Relaxed surfaces of Sr2CrWO6 (I4/m)

Miller indices refer to the conventional cell with roughly a = 5.5 Å, c = 7.9 Å. A slab's termination, or an adsorbate's site, needn't be the most stable one. Unless it was free, the lattice is the bulk crystal's, which may come from another functional.

A (101) slab (6 Cr, 36 O, 12 Sr and 6 W atoms, net moment 20.1 μB), relaxed in r2SCAN:
60
Lattice="5.5356 0 0 0 9.5907 0 0 0 28.9613" pbc="T T F"
Cr 0.116 0.214 7.846
O 1.816 0.522 8.671
O 4.381 1.131 8.948
O 2.518 3.154 8.938
Sr 0 3.381 8.865
O 4.241 5.553 8.943
O 1.408 5.802 8.914
Sr 2.811 7.855 8.991
O 5.37 8.05 8.957
W 2.782 1.622 9.864
W 0.006 6.416 9.885
O 1.236 2.162 11.003
Sr 2.767 4.811 10.992
O 2.91 0.001 11.074
O 3.987 2.531 11.147
O 0.138 4.806 11.071
O 4.104 7.08 11.146
O 1.305 7.306 11.142
Sr 5.518 9.565 11.161
Cr 5.533 3.183 12.21
Cr 2.771 8.006 12.259
Sr 2.767 1.59 13.301
O 1.494 3.883 13.289
Sr 0.001 6.395 13.303
O 5.431 1.6 13.39
O 4.243 4.112 13.372
O 2.663 6.392 13.386
O 4.233 8.72 13.364
O 1.447 8.929 13.402
W 2.774 4.779 14.442
W 5.53 0.011 14.519
O 4.061 0.678 15.59
O 2.872 3.19 15.572
O 1.32 5.452 15.559
O 4.07 5.661 15.597
O 0.105 7.988 15.575
O 1.273 0.907 15.672
Sr 0.001 3.2 15.661
Sr 2.767 7.985 15.658
Cr 5.532 6.374 16.702
Cr 2.77 1.606 16.752
O 4.317 2.259 17.815
Sr 2.785 4.816 17.801
O 1.463 7.075 17.819
O 4.2 7.3 17.815
O 5.394 4.788 17.888
O 2.63 9.575 17.89
O 1.531 2.628 17.958
Sr 0.001 9.569 17.969
W 5.521 3.168 19.097
W 2.762 7.964 19.077
O 0.25 1.635 20.023
O 3.922 3.659 20.013
O 2.933 6.33 20.005
Sr 5.492 6.525 19.97
O 1.359 8.578 20.048
O 4.062 8.827 20.018
Sr 2.768 1.408 20.096
O 0.951 4.268 20.29
Cr 2.652 4.576 21.115
